Relaxed surfaces of HfRu3 (Cmcm)

Miller indices refer to the conventional cell with roughly a = 3.8 Å, b = 17.6 Å, c = 3.8 Å. A slab's termination, or an adsorbate's site, needn't be the most stable one. Unless it was free, the lattice is the bulk crystal's, which may come from another functional.

A (131) slab (10 Hf and 30 Ru atoms), relaxed in r2SCAN with the first 16 atoms held:
40
Lattice="5.4227 0 0 -1.2859 9.5209 0 0 0 26.1082" pbc="T T F"
Ru 2.092 0.653 10.84
Ru 4.803 0.675 10.851
Hf -0.573 7.464 11.059
Ru 2.138 7.877 11.254
Ru 2.092 3.96 12.403
Hf 4.803 4.373 12.598
Ru 0.713 1.641 12.806
Ru 3.424 1.663 12.817
Ru 0.759 9.038 13.302
Ru 3.471 9.016 13.291
Hf 2.092 6.306 13.51
Ru -0.62 6.719 13.706
Ru 4.757 2.802 14.854
Hf 2.045 3.215 15.049
Ru 0.666 0.505 15.268
Ru 3.378 0.483 15.257
Ru 2.147 6.308 7.326
Hf -0.549 6.646 7.906
Ru 0.813 4.025 8.081
Ru 3.472 4.002 8.071
Ru 4.85 1.816 8.444
Ru 2.122 1.835 8.454
Hf 2.193 8.562 8.659
Ru -0.523 9.069 8.76
Ru -0.575 5.055 10.015
Hf 2.145 5.613 9.956
Ru 0.746 2.795 10.345
Ru 3.479 2.792 10.346
Ru 0.726 7.884 15.763
Ru 3.416 7.887 15.762
Ru 2.047 5.624 16.093
Hf -0.673 5.066 16.152
Ru 1.995 1.61 17.348
Hf 4.702 2.117 17.449
Ru -0.65 8.844 17.654
Ru 2.044 8.863 17.664
Ru 0.659 6.653 18.027
Ru 3.423 6.677 18.038
Hf 2.021 4.033 18.202
Ru 4.747 4.37 18.782

A (010) slab (4 Hf and 12 Ru atoms), relaxed in r2SCAN:
16
Lattice="3.8672 0 0 0 3.8014 0 0 0 30.0804" pbc="T T F"
Hf 0 0.95 7.7
Ru 1.934 2.851 7.787
Ru 1.934 0.95 9.861
Ru 0 2.851 9.897
Ru 0 0.95 11.593
Ru 1.934 2.851 11.584
Ru 1.934 0.95 13.526
Hf 0 2.851 13.961
Hf 1.934 0.95 16.119
Ru 0 2.851 16.555
Ru 0 0.95 18.497
Ru 1.934 2.851 18.488
Ru 1.934 0.95 20.183
Ru 0 2.851 20.219
Ru 0 0.95 22.293
Hf 1.934 2.851 22.38

A (151) slab (10 Hf and 30 Ru atoms), relaxed in r2SCAN with the first 10 atoms held:
40
Lattice="5.4227 0 0 1.472 10.9565 0 0 0 24.3283" pbc="T T F"
Hf 4.896 7.992 10.438
Hf 2.185 9.672 11.76
Ru 4.896 10.031 12.043
Ru 2.092 1.406 12.153
Ru 4.803 1.425 12.168
Ru 0.759 3.625 12.175
Ru 3.471 3.606 12.16
Ru 4.85 5.957 12.286
Hf 2.138 6.316 12.568
Hf 4.85 7.995 13.89
Hf 0.461 2.115 7.693
Ru 5.017 9.308 7.85
Ru 3.199 2.252 7.9
Ru 2.143 4.676 7.941
Ru 4.827 4.682 7.958
Ru 3.507 6.919 8.072
Ru 6.156 6.943 8.114
Hf 2.369 9.492 8.434
Hf 3.724 0.218 9.618
Ru 1.003 0.711 9.794
Ru 4.83 3.043 10.022
Ru 0.77 5.244 9.996
Ru 3.485 5.257 10.013
Ru 2.15 3.111 10.067
Ru 2.162 7.525 10.195
Ru 2.16 8.462 14.133
Ru 0.701 1.92 14.261
Ru 3.444 1.988 14.306
Ru 3.553 10.744 14.333
Ru 6.261 10.73 14.315
Ru 1.848 4.32 14.535
Hf 4.55 4.813 14.711
Hf 1.954 6.495 15.894
Ru 3.589 9.044 16.215
Ru 6.239 9.068 16.257
Ru 3.446 0.349 16.37
Ru 0.708 0.354 16.387
Ru 5.075 2.779 16.428
Ru 4.728 6.679 16.479
Hf 2.39 2.916 16.635

A (191) slab (14 Hf and 42 Ru atoms), relaxed in r2SCAN with the first 24 atoms held:
56
Lattice="5.4227 0 0 1.565 14.931 0 0 0 27.3214" pbc="T T F"
Ru 2.278 13.231 11.633
Ru 2.185 6.692 11.77
Ru 4.896 6.706 11.79
Hf 4.989 13.494 12.006
Hf 3.471 2.011 12.189
Ru 3.564 8.799 12.405
Ru 6.275 8.813 12.425
Ru 0.759 2.274 12.563
Ru 4.943 11.016 13.196
Ru 4.85 4.477 13.333
Ru 2.138 4.491 13.353
Hf 2.231 11.279 13.569
Hf 2.278 14.727 13.752
Ru 0.806 6.584 13.968
Ru 3.517 6.598 13.988
Ru 3.424 0.059 14.126
Ru 2.185 8.801 14.759
Ru 2.092 2.262 14.896
Ru 4.803 2.276 14.916
Hf 4.896 9.064 15.132
Hf 4.943 12.512 15.315
Ru 3.471 4.369 15.531
Ru 0.759 4.383 15.551
Ru 2.231 12.775 15.689
Hf 6.187 8.637 7.854
Ru 3.497 8.81 7.96
Ru 2.269 11.1 8.691
Ru 4.946 11.099 8.715
Hf 3.795 6.459 9.186
Ru 1.056 6.534 9.369
Ru 3.682 13.218 9.474
Ru 6.285 13.204 9.478
Ru 3.442 0.698 9.963
Ru 4.958 8.924 10.232
Ru 2.239 8.949 10.253
Hf 0.72 0.688 10.55
Hf 5.867 4.271 10.712
Ru 3.185 4.414 10.804
Ru 3.593 11.031 10.826
Ru 6.332 11.036 10.834
Ru 2.035 0.039 16.488
Ru 4.773 0.044 16.495
Ru 5.182 6.66 16.518
Hf 2.5 6.804 16.61
Hf 2.224 10.387 16.772
Ru 0.705 2.126 17.068
Ru 3.408 2.151 17.089
Ru 4.925 10.377 17.358
Ru 3.647 12.802 17.843
Ru 6.249 12.788 17.847
Ru 1.888 4.54 17.953
Hf 4.572 4.616 18.135
Ru 2.24 14.906 18.63
Ru 4.986 14.907 18.606
Ru 4.869 2.265 19.361
Hf 2.179 2.438 19.468

A (171) slab (12 Hf and 36 Ru atoms), relaxed in r2SCAN with the first 20 atoms held:
48
Lattice="5.4227 0 0 -1.1929 12.8118 0 0 0 26.1685" pbc="T T F"
Ru -0.48 10.4 11.044
Hf 3.471 1.339 11.143
Hf 2.231 10.707 11.382
Ru 0.759 1.646 11.482
Ru 2.138 3.943 11.996
Ru 4.85 3.927 11.978
Ru 0.806 6.095 12.351
Ru 3.517 6.112 12.369
Ru 2.185 8.392 12.865
Hf -0.48 12.143 12.965
Hf -0.527 8.699 13.204
Ru 2.231 12.45 13.303
Ru 2.092 1.919 13.8
Ru 4.803 1.935 13.818
Ru 0.759 4.104 14.191
Ru 3.471 4.088 14.173
Ru -0.573 6.385 14.687
Hf 2.185 10.136 14.787
Hf 2.138 6.692 15.025
Ru -0.527 10.443 15.125
Hf 3.661 5.399 7.828
Ru 0.939 5.555 7.937
Ru -0.47 7.904 8.393
Ru 2.194 7.957 8.412
Ru 0.946 10.132 8.911
Ru 3.549 10.11 8.896
Ru 2.249 12.577 9.09
Hf 0.44 3.377 9.408
Ru 3.183 3.504 9.5
Hf -0.473 12.633 9.682
Ru -0.555 5.972 10.186
Ru 2.156 5.964 10.191
Ru 0.817 8.115 10.517
Ru 3.555 8.122 10.522
Ru 0.861 12.721 15.647
Ru 3.599 12.728 15.651
Ru 0.742 2.059 15.983
Ru 3.453 2.067 15.978
Hf -0.534 8.21 16.487
Ru 2.426 4.527 16.669
Hf -0.254 4.654 16.76
Ru 2.167 8.266 17.078
Ru 0.867 10.732 17.272
Ru 3.47 10.71 17.257
Ru 0.656 0.127 17.775
Ru 3.414 0.074 17.757
Ru 4.669 2.476 18.232
Hf 1.948 2.632 18.34

A (101) slab (16 Hf and 48 Ru atoms), relaxed in r2SCAN with the first 32 atoms held:
64
Lattice="5.4227 0 0 0 17.2177 0 0 0 24.4884" pbc="T T F"
Ru 0.666 0.879 10.211
Ru 3.378 0.855 10.211
Ru 3.378 7.73 10.211
Ru 0.666 7.754 10.211
Ru 3.378 11.388 10.211
Hf 0.666 11.845 10.211
Hf 3.378 13.982 10.211
Ru 0.666 14.439 10.211
Ru 1.999 2.779 11.566
Hf 4.71 3.236 11.566
Hf 1.999 5.373 11.566
Ru 4.71 5.83 11.566
Ru 1.999 9.463 11.566
Ru 4.71 9.488 11.566
Ru 1.999 16.339 11.566
Ru 4.71 16.363 11.566
Ru 0.62 0.855 12.922
Ru 3.331 0.879 12.922
Ru 0.62 7.73 12.922
Ru 3.331 7.754 12.922
Ru 0.62 11.388 12.922
Hf 3.331 11.845 12.922
Hf 0.62 13.982 12.922
Ru 3.331 14.439 12.922
Ru 4.664 2.779 14.277
Hf 1.952 3.236 14.277
Hf 4.664 5.373 14.277
Ru 1.952 5.83 14.277
Ru 1.952 9.488 14.277
Ru 4.664 9.463 14.277
Ru 4.664 16.339 14.277
Ru 1.952 16.363 14.277
Ru 0.23 11.402 7.608
Ru 2.942 14.425 7.608
Ru 0.703 0.972 7.676
Ru 3.356 1.003 7.658
Ru 0.644 7.606 7.658
Ru 3.414 7.637 7.676
Hf 2.909 11.88 7.728
Hf 0.198 13.947 7.728
Ru 4.716 2.742 8.834
Ru 2.004 5.867 8.834
Ru 1.996 9.448 8.804
Ru 4.732 9.427 8.847
Ru 2.02 16.399 8.847
Ru 4.707 16.379 8.804
Hf 2.001 3.206 8.907
Hf 4.712 5.403 8.907
Ru 3.309 0.818 15.641
Ru 0.598 7.791 15.641
Hf 0.618 11.814 15.582
Hf 3.329 14.012 15.582
Ru 0.623 0.839 15.685
Ru 3.334 7.77 15.685
Ru 3.325 11.351 15.655
Ru 0.614 14.476 15.655
Hf 5.132 3.271 16.761
Hf 2.421 5.338 16.761
Ru 1.915 9.58 16.812
Ru 4.686 9.612 16.83
Ru 1.974 16.215 16.83
Ru 4.627 16.246 16.812
Ru 2.388 2.793 16.881
Ru 5.1 5.816 16.881

A (150) slab (8 Hf and 24 Ru atoms), relaxed in r2SCAN:
32
Lattice="3.8014 0 0 0 12.9453 0 0 0 24.2942" pbc="T T F"
Ru 0.95 11.094 7.622
Ru 0.95 0.755 7.854
Ru 0.95 3.312 7.907
Hf 0.95 6.394 8.213
Hf 2.851 9.498 8.528
Ru 2.851 1.979 8.916
Ru 2.851 4.739 8.864
Ru 2.851 12.35 9.047
Ru 0.95 8.261 9.917
Ru 0.95 0.606 10.344
Ru 0.95 11.006 10.278
Hf 0.95 3.644 10.644
Hf 2.851 6.429 10.865
Ru 2.851 9.508 11.456
Ru 2.851 12.103 11.631
Ru 2.851 1.883 11.699
Ru 0.95 5.286 12.595
Ru 0.95 8.012 12.663
Ru 0.95 10.607 12.838
Hf 0.95 0.74 13.429
Hf 2.851 3.525 13.65
Ru 2.851 6.563 13.95
Ru 2.851 9.108 14.016
Ru 2.851 11.853 14.377
Ru 0.95 7.765 15.248
Ru 0.95 2.43 15.43
Ru 0.95 5.19 15.378
Hf 0.95 10.617 15.766
Hf 2.851 0.775 16.081
Ru 2.851 3.857 16.388
Ru 2.851 6.414 16.44
Ru 2.851 9.021 16.672

A (021) slab (6 Hf and 18 Ru atoms), relaxed in r2SCAN:
24
Lattice="3.8672 0 0 -1.9336 9.4108 0 0 0 24.557" pbc="T T F"
Hf 0 3.649 7.655
Ru 1.934 8.153 7.736
Ru 0 6.685 8.438
Ru 0 1.203 8.486
Ru 1.934 5.009 8.623
Ru 0 9.063 9.403
Hf 1.934 2.577 9.979
Ru 1.933 7.425 10.1
Hf 0 5.268 10.849
Ru 0 0.404 11.035
Ru 0 8.207 11.81
Ru 0 2.968 11.953
Ru 1.933 6.442 12.604
Ru 1.934 1.204 12.747
Ru 1.934 9.007 13.522
Hf 1.934 4.143 13.708
Ru 0 1.986 14.457
Hf 0 6.834 14.578
Ru 1.934 0.348 15.154
Ru 0 4.402 15.934
Ru 1.934 2.726 16.119
Ru 1.934 8.208 16.071
Ru 0 1.258 16.821
Hf 1.934 5.762 16.902

A (130) slab (8 Hf and 24 Ru atoms), relaxed in r2SCAN:
32
Lattice="3.8014 0 0 0 10.3808 0 0 0 27.4191" pbc="T T F"
Hf 0.95 5.908 7.762
Ru 0.95 2.826 8.107
Ru 0.95 0.338 8.544
Ru 2.851 4.433 8.73
Ru 0.95 8.138 8.898
Ru 2.851 1.721 9.379
Ru 2.851 9.547 10.015
Hf 2.851 6.572 10.264
Hf 0.95 3.762 10.698
Ru 0.95 0.67 11.026
Ru 0.95 8.513 11.611
Ru 2.851 2.226 12.035
Ru 0.95 5.89 12.191
Ru 2.851 9.977 12.569
Ru 2.851 7.469 13.239
Hf 2.851 4.398 13.483
Hf 0.95 1.661 13.936
Ru 0.95 8.971 14.18
Ru 0.95 6.462 14.85
Ru 2.851 0.169 15.228
Ru 0.95 3.833 15.384
Ru 2.851 7.927 15.808
Ru 2.851 5.389 16.394
Hf 2.851 2.297 16.721
Hf 0.95 9.868 17.155
Ru 0.95 6.893 17.404
Ru 0.95 4.338 18.04
Ru 2.851 8.302 18.521
Ru 0.95 1.626 18.689
Ru 2.851 5.721 18.875
Ru 2.851 3.233 19.312
Hf 2.851 0.151 19.657

A (172) slab (16 Hf and 48 Ru atoms), relaxed in r2SCAN with the first 24 atoms held:
64
Lattice="8.6181 0 0 3.5292 10.4765 0 0 0 25.8138" pbc="T T F"
Ru 4.728 1.797 10.986
Ru 7.361 7.83 11.018
Hf 8.199 4.901 11.063
Ru 9.096 9.741 11.305
Ru 9.934 7.324 11.705
Hf 7.302 1.687 11.948
Ru 2.155 4.791 12.024
Ru 11.67 9.234 11.992
Ru 1.258 0.825 12.388
Ru 3.89 6.858 12.42
Hf 4.728 3.929 12.465
Ru 5.625 8.769 12.707
Ru 6.464 6.352 13.107
Hf 3.831 0.715 13.349
Ru 7.302 3.819 13.426
Ru 8.199 8.262 13.394
Ru 9.037 5.886 13.822
Ru 9.934 10.33 13.79
Hf 1.258 2.957 13.866
Ru 10.773 7.796 14.109
Ru 2.993 5.38 14.509
Ru 3.831 2.846 14.828
Ru 4.728 7.29 14.796
Hf 3.89 10.219 14.751
Ru 11.806 10.146 7.644
Ru 3.049 3.862 7.932
Ru 3.912 7.765 7.921
Ru 1.388 1.742 8.038
Hf 9.233 4.583 7.991
Ru 5.622 9.784 8.318
Hf 6.539 6.982 8.493
Ru 3.809 1.209 8.639
Ru 8.228 9.303 8.963
Hf 5.43 3.606 9.148
Ru 9.152 6.822 9.105
Ru 6.416 0.75 9.284
Ru 8.035 2.791 9.344
Ru 10.834 8.85 9.616
Hf 3.045 5.827 9.687
Ru 0.406 0.265 9.943
Ru 4.752 8.328 10.293
Hf 2.122 2.739 10.398
Ru 5.604 5.72 10.578
Ru 6.542 10.217 10.632
Ru 5.547 4.904 15.182
Ru 6.485 9.4 15.236
Hf 6.438 1.905 15.416
Ru 7.337 6.792 15.52
Ru 8.153 4.379 15.871
Hf 9.044 9.294 16.127
Ru 9.873 6.27 16.198
Ru 9.143 1.852 16.47
Ru 2.144 3.894 16.53
Hf 3.13 1.038 16.666
Ru 2.937 8.298 16.708
Ru 3.861 5.817 16.851
Ru 4.75 3.435 17.175
Hf 5.55 8.138 17.32
Ru 6.467 5.336 17.496
Hf 7.945 0.061 17.822
Ru 7.172 2.902 17.775
Ru 5.511 0.782 17.882
Ru 8.177 7.355 17.892
Ru 8.901 4.975 18.17

A (281) slab (16 Hf and 48 Ru atoms), relaxed in r2SCAN with the first 26 atoms held:
64
Lattice="8.5299 0 0 -0.7584 11.0289 0 0 0 25.336" pbc="T T F"
Ru 6.806 8.081 10.595
Ru 6.747 1.05 10.705
Ru 7.624 3.629 10.848
Hf 0.847 8.976 10.982
Ru -0.03 6.059 11.11
Ru 1.665 4.148 11.536
Hf 0.788 1.232 11.664
Ru 2.541 6.579 11.798
Ru 3.418 9.158 11.94
Ru 3.359 2.127 12.051
Ru 4.235 4.706 12.193
Hf 5.989 10.054 12.327
Ru 5.112 7.137 12.455
Ru 6.806 5.226 12.881
Hf 5.93 2.309 13.009
Ru 7.683 7.656 13.143
Ru 0.03 10.236 13.285
Ru -0.03 3.204 13.396
Ru 0.847 5.783 13.538
Hf 3.359 0.102 13.672
Ru 1.724 8.214 13.8
Ru 3.418 6.303 14.226
Hf 2.541 3.386 14.354
Ru 4.294 8.733 14.488
Ru 5.93 0.284 14.631
Ru 5.112 4.281 14.741
Ru 3.455 0.91 7.767
Ru 4.322 9.801 7.819
Ru 4.278 3.397 7.876
Hf 1.846 9.112 7.901
Ru 4.989 5.945 7.973
Ru 5.845 1.478 8.311
Ru 6.718 3.967 8.506
Hf 7.583 6.714 8.504
Ru -0.117 2.021 8.992
Hf 6.659 10.119 9.034
Ru 0.775 4.423 9.163
Ru 1.71 6.945 9.152
Ru 0.722 10.983 9.198
Ru 2.448 2.511 9.412
Hf 4.237 7.934 9.663
Ru 3.368 4.955 9.764
Hf 4.163 0.065 10.169
Ru 5.054 3.049 10.197
Ru 5.909 5.489 10.432
Ru 6.009 6.873 14.904
Ru 6.864 9.313 15.139
Hf -0.016 1.268 15.167
Ru 0.021 7.407 15.572
Hf 7.682 4.428 15.673
Ru 0.94 9.851 15.924
Ru 2.667 1.379 16.138
Ru 1.678 5.417 16.184
Ru 2.613 7.939 16.173
Hf 5.259 2.243 16.302
Ru 3.506 10.341 16.344
Hf 4.335 5.648 16.832
Ru 5.2 8.396 16.83
Ru 6.073 10.885 17.025
Hf 1.543 3.25 17.435
Ru 6.929 6.418 17.363
Ru 7.596 2.561 17.517
Ru 7.64 8.965 17.46
Ru 0.691 0.424 17.569

A (331) slab (18 Hf and 54 Ru atoms), relaxed in r2SCAN with the first 24 atoms held:
72
Lattice="8.8233 0 0 -0.8475 12.0123 0 0 0 25.1874" pbc="T T F"
Ru 2.711 1.094 11.082
Hf 2.733 7.131 11.177
Ru 0.41 5.163 11.279
Ru 0.01 11.171 11.284
Ru 7.566 3.241 11.52
Ru 7.118 9.245 11.515
Hf 5.242 1.272 11.622
Ru 5.264 7.31 11.717
Ru 1.864 9.497 12.276
Hf 2.733 3.522 12.371
Ru 0.41 1.554 12.473
Ru 0.01 7.561 12.478
Ru 7.118 5.636 12.709
Ru 6.718 11.644 12.714
Hf 4.395 9.675 12.816
Ru 5.264 3.701 12.911
Ru 1.864 5.888 13.47
Hf 1.886 11.925 13.565
Ru 0.01 3.952 13.672
Ru -0.437 9.957 13.667
Ru 7.118 2.027 13.903
Ru 6.718 8.035 13.908
Hf 4.395 6.066 14.01
Ru 5.264 0.092 14.105
Ru 2.602 11.974 7.475
Ru 1.382 3.955 7.901
Hf 3.608 5.948 7.901
Ru 0.864 10.062 7.93
Ru 8.454 2.069 8.058
Ru 6.272 5.959 8.106
Ru 7.698 8.093 8.135
Hf 5.929 0.171 8.348
Ru 2.663 8.331 8.477
Hf 3.507 2.184 8.79
Ru 1.192 0.311 8.878
Ru 8.106 4.507 9.095
Ru 1.006 6.43 9.06
Ru 6.141 2.609 9.175
Ru 7.501 10.409 9.188
Hf 5.219 8.36 9.253
Ru 2.753 4.64 9.947
Hf 2.713 10.751 9.897
Ru 0.827 2.723 10.12
Ru 0.417 8.787 10.067
Ru 7.882 0.857 10.35
Ru 7.584 6.857 10.318
Hf 5.316 4.933 10.405
Ru 5.239 10.829 10.524
Ru 1.89 2.369 14.663
Ru 0.094 0.329 14.837
Hf 1.812 8.265 14.783
Ru 8.368 6.34 14.869
Ru 6.712 4.41 15.12
Ru 6.301 10.475 15.068
Ru 4.376 8.557 15.24
Hf 4.415 2.447 15.29
Hf 1.91 4.838 15.935
Ru 8.451 2.789 15.999
Ru 0.987 10.588 16.012
Ru 6.122 6.768 16.127
Ru 7.846 8.69 16.093
Ru 6.783 0.874 16.309
Hf 3.621 11.013 16.397
Ru 4.465 4.866 16.71
Hf 2.047 1.014 16.839
Ru 8.253 5.104 17.052
Ru 0.856 7.239 17.081
Ru 7.498 11.129 17.13
Ru 6.264 3.135 17.258
Hf 3.521 7.249 17.286
Ru 5.747 9.243 17.286
Ru 4.527 1.223 17.712

A (001) slab (6 Hf and 18 Ru atoms), relaxed in r2SCAN with the first 8 atoms held:
24
Lattice="3.8672 0 0 -1.9336 8.6088 0 0 0 24.5036" pbc="T T F"
Ru 0 0.879 11.301
Hf 1.934 3.236 11.301
Ru 1.934 5.83 11.301
Ru 0 7.754 11.301
Ru 1.934 0.855 13.202
Ru 0 2.779 13.202
Hf 0 5.373 13.202
Ru 1.934 7.73 13.202
Ru 1.934 5.969 7.305
Ru 0 0.88 7.583
Ru 0 7.547 7.664
Hf 1.934 3.282 7.773
Ru 1.934 0.807 9.336
Hf 0 5.423 9.316
Ru 0 2.786 9.399
Ru 1.934 7.707 9.385
Ru 0 0.902 15.119
Ru 1.934 5.823 15.104
Hf 1.934 3.186 15.188
Ru 0 7.802 15.167
Hf 0 5.327 16.731
Ru 1.934 1.062 16.84
Ru 1.934 7.729 16.92
Ru 0 2.64 17.198

A (221) slab (14 Hf and 42 Ru atoms), relaxed in r2SCAN:
56
Lattice="8.5299 0 0 0.8766 8.7797 0 0 0 26.5834" pbc="T T F"
Ru 8.606 5.425 7.513
Ru 1.809 0.432 7.83
Ru 7.026 7.376 8.205
Hf 8.64 2.996 8.339
Ru 4.34 0.5 8.527
Hf 2.469 5.168 8.584
Ru 2.688 2.524 8.849
Ru 5.211 5.731 8.915
Ru 0.924 7.521 8.981
Ru 6.893 0.685 9.393
Ru 3.556 7.723 9.565
Hf 5.197 3.121 9.855
Hf 7.77 5.457 10.125
Ru 0.947 0.866 10.167
Ru 6.067 7.94 10.501
Ru 7.735 2.888 10.706
Ru 3.486 1.024 10.985
Ru 1.881 6.041 11.027
Hf 1.853 3.444 11.29
Ru 8.589 8.064 11.375
Hf 4.492 5.743 11.481
Ru 5.979 1.171 11.907
Ru 2.656 8.293 12.153
Ru 4.272 3.361 12.561
Ru 8.566 1.262 12.724
Ru 6.84 6.328 12.651
Ru 5.17 8.362 13.005
Hf 6.89 3.769 13.083
Hf 0.882 6.026 13.5
Ru 2.601 1.433 13.578
Ru 0.931 3.467 13.933
Ru 7.735 8.533 13.86
Ru 3.499 6.434 14.023
Ru 5.116 1.502 14.431
Ru 1.792 8.624 14.676
Hf 3.28 4.051 15.102
Ru 7.712 1.731 15.208
Hf 5.919 6.351 15.293
Ru 5.891 3.753 15.556
Ru 4.285 8.77 15.598
Ru 8.566 6.906 15.877
Ru 1.704 1.855 16.082
Ru 5.948 0.149 16.416
Hf 8.531 4.338 16.458
Hf 2.575 6.674 16.728
Ru 4.215 2.071 17.018
Ru 8.532 0.33 17.191
Ru 6.847 2.274 17.602
Ru 2.561 4.064 17.669
Ru 5.083 7.271 17.735
Hf 5.302 4.626 17.999
Ru 2.555 0.515 18.056
Hf 7.661 6.799 18.244
Ru 0.746 2.419 18.378
Ru 5.086 0.583 18.753
Ru 7.696 4.37 19.071
